Relaxed structures: CsAuSe2S

One point defect at a time was put into CsAuSe2S: S vacancy; Se vacancy. The perfect cell has 30 atoms. Its lattice was held, and the atoms relaxed.

A neutral S vacancy in CsAuSe2S (C2/c), 30-atom cell, relaxed in HSE06:
29
Lattice="0.6752 -7.0397 7.426 0.6752 7.0397 7.426 -9.1681 0 7.4474" pbc="T T T"
Se -3.41 -1.158 4.283
S -2.103 -2.479 5.533
Cs -2.055 2.141 5.585
Se -0.767 -1.189 6.787
Se -4.576 1.103 8.033
Se -1.191 -5.746 8.052
Au 0.061 1.045 9.21
Cs -3.257 -2.167 9.291
S -3.257 2.397 9.291
S 0.042 -4.456 9.404
Au -6.576 1.045 9.372
Cs -0.04 4.928 9.378
Se -1.939 1.103 10.55
Se -8.572 1.228 10.706
Se -5.748 -1.189 11.796
Au -4.91 5.896 12.799
Cs -7.841 -4.85 13.015
S -4.412 -2.479 13.05
Au -7.841 -1.13 13.015
Cs -4.46 2.141 12.997
Au -0.929 -1.144 13.21
Se -7.053 5.812 13.919
Se -3.105 -1.158 14.299
Se -7.111 1.228 15.324
Cs -5.8 -2.112 16.631
S -5.882 2.584 16.605
Au -2.582 1.157 16.717
Se -4.649 1.294 17.957
Se -7.954 -1.228 19.537

A neutral S vacancy in CsAuSe2S (C2/c), 30-atom cell, relaxed in PBEsol:
29
Lattice="0.5319 -6.6454 7.0346 0.5319 6.6454 7.0346 -8.9927 0 7.2169" pbc="T T T"
Se -3.352 -1.105 3.988
S -2.074 -2.422 5.328
Cs -2.075 2.101 5.292
Se -0.796 -1.052 6.639
Se -1.324 -5.459 7.504
Se -4.599 0.913 7.497
S -0.101 -4.109 8.886
Cs -3.304 -2.157 8.869
Au -6.562 0.768 8.887
Au -0.045 0.768 8.852
S -3.304 2.199 8.869
Cs -0.182 4.508 8.885
Se -2.008 0.913 10.241
Se -8.416 1.136 10.381
Se -5.812 -1.052 11.099
Au -4.92 5.75 12.236
S -4.533 -2.422 12.411
Cs -4.532 2.101 12.446
Cs -7.8 -4.348 12.478
Au -1.156 -0.895 12.537
Au -7.8 -0.847 12.478
Se -7.02 5.637 13.42
Se -3.256 -1.105 13.751
Se -7.185 1.136 14.575
Cs -5.893 -2.137 15.888
Au -2.772 0.935 15.904
S -5.974 2.536 15.887
Se -4.752 1.186 17.269
Se -8.048 -1.009 18.57

A neutral S vacancy in CsAuSe2S (C2/c), 30-atom cell, relaxed in r2SCAN:
29
Lattice="0.5246 -6.9407 7.1131 0.5246 6.9407 7.1131 -9.2009 0 7.3225" pbc="T T T"
Se -3.466 -1.184 4.1
S -2.165 -2.514 5.378
Cs -2.113 2.139 5.403
Se -0.831 -1.183 6.634
Se -1.366 -5.655 7.678
Se -4.721 1.052 7.686
Au -0.108 0.98 8.876
S -0.124 -4.315 9.016
Cs -3.397 -2.184 8.979
S -3.397 2.354 8.979
Cs -0.184 4.804 9.023
Au -6.685 0.98 9.081
Se -2.072 1.052 10.271
Se -8.601 1.266 10.516
Se -5.962 -1.183 11.323
Au -5.079 5.857 12.376
Cs -7.997 -4.701 12.64
S -4.628 -2.514 12.579
Au -7.997 -1.065 12.64
Cs -4.68 2.139 12.555
Au -1.189 -1.084 12.694
Se -7.195 5.756 13.545
Se -3.327 -1.184 13.858
Se -7.393 1.266 14.763
Cs -6.084 -2.136 16.047
Au -2.872 1.11 16.092
S -6.144 2.625 16.054
Se -4.903 1.286 17.392
Se -8.275 -1.185 18.848

A neutral Se vacancy in CsAuSe2S (C2/c), 30-atom cell, relaxed in HSE06:
29
Lattice="0.6752 -7.0397 7.426 0.6752 7.0397 7.426 -9.1681 0 7.4474" pbc="T T T"
Se -3.059 -1.255 4.442
Au -5.167 -1.211 5.638
Cs -1.771 2.077 5.615
S -1.711 -2.54 5.688
Se -0.367 -1.22 6.9
Se -4.453 1.211 7.913
Se -1.245 -5.974 8.102
Au -6.447 1.012 9.243
S -3.229 2.559 9.208
Cs -3.249 -2.134 9.294
Au 0.07 1.12 9.329
Cs 0.072 4.825 9.33
S 0.078 -4.69 9.364
Se -8.428 1.039 10.609
Se -2.003 1.261 10.557
Se 0.564 -1.207 11.768
S -5.285 -1.308 12.243
Au -1.625 -1.201 12.838
Cs -4.667 2.081 12.88
S -7.957 4.512 13.024
Cs -7.913 -4.956 13.077
Au -7.354 -1.229 13.264
Se -3.784 -1.252 13.934
Se -6.599 5.794 14.264
Se -7.02 1.267 15.558
Cs -5.924 -2.136 16.853
Au -2.57 1.005 16.865
S -5.799 2.541 16.931
Se -4.568 1.174 18.196

A neutral Se vacancy in CsAuSe2S (C2/c), 30-atom cell, relaxed in PBEsol:
29
Lattice="0.5319 -6.6454 7.0346 0.5319 6.6454 7.0346 -8.9927 0 7.2169" pbc="T T T"
Se -3.101 -1.118 4.053
S -1.815 -2.477 5.367
Au -5.099 -0.931 5.416
Cs -1.831 2.05 5.374
Se -0.523 -1.152 6.683
Se -4.499 1.125 7.481
Au -0.09 0.893 8.848
S -3.285 2.514 8.803
S -0.078 -4.493 8.901
Cs -3.299 -2.136 8.864
Cs -0.077 4.443 8.851
Au -6.366 0.767 8.954
Se -2.077 1.164 10.198
Se -8.277 0.847 10.41
Se 0.363 -1.136 11.02
S -5.325 -1.184 11.716
Au -1.732 -0.914 12.243
Cs -4.736 2.181 12.266
Cs -7.837 -4.598 12.5
S -7.875 4.185 12.529
Au -7.368 -0.996 12.748
Se -3.828 -0.986 13.445
Se -6.56 5.532 13.824
Se -0.827 0.884 14.539
Se -7.092 1.147 14.715
Au -2.797 0.733 15.916
Cs -5.992 -2.164 16.088
S -5.871 2.485 16.103
Se -4.657 1.082 17.405

A neutral Se vacancy in CsAuSe2S (C2/c), 30-atom cell, relaxed in r2SCAN:
29
Lattice="0.5246 -6.9407 7.1131 0.5246 6.9407 7.1131 -9.2009 0 7.3225" pbc="T T T"
Se -3.173 -1.237 4.2
S -1.832 -2.569 5.45
Cs -1.886 2.079 5.421
Au -5.221 -1.136 5.498
Se -0.494 -1.25 6.699
Se -4.63 1.244 7.6
Se -1.43 -5.938 7.675
S -3.387 2.601 8.9
S -0.103 -4.645 8.973
Cs -3.395 -2.147 8.954
Au -6.544 0.945 9.031
Au -0.12 1.071 8.956
Cs -0.105 4.706 8.953
Se -2.156 1.261 10.245
Se -5.312 -5.72 10.5
Se -8.49 0.983 10.451
Se 0.311 -1.224 11.204
S -5.493 -1.252 11.813
Au -1.836 -1.136 12.356
Cs -4.808 2.144 12.523
Cs -8.028 -4.855 12.705
S -8.098 4.384 12.675
Au -7.54 -1.169 12.876
Se -3.966 -1.222 13.505
Se -6.74 5.703 13.917
Se -7.282 1.242 14.99
Au -2.872 0.939 16.179
Cs -6.124 -2.173 16.333
S -6.041 2.578 16.326
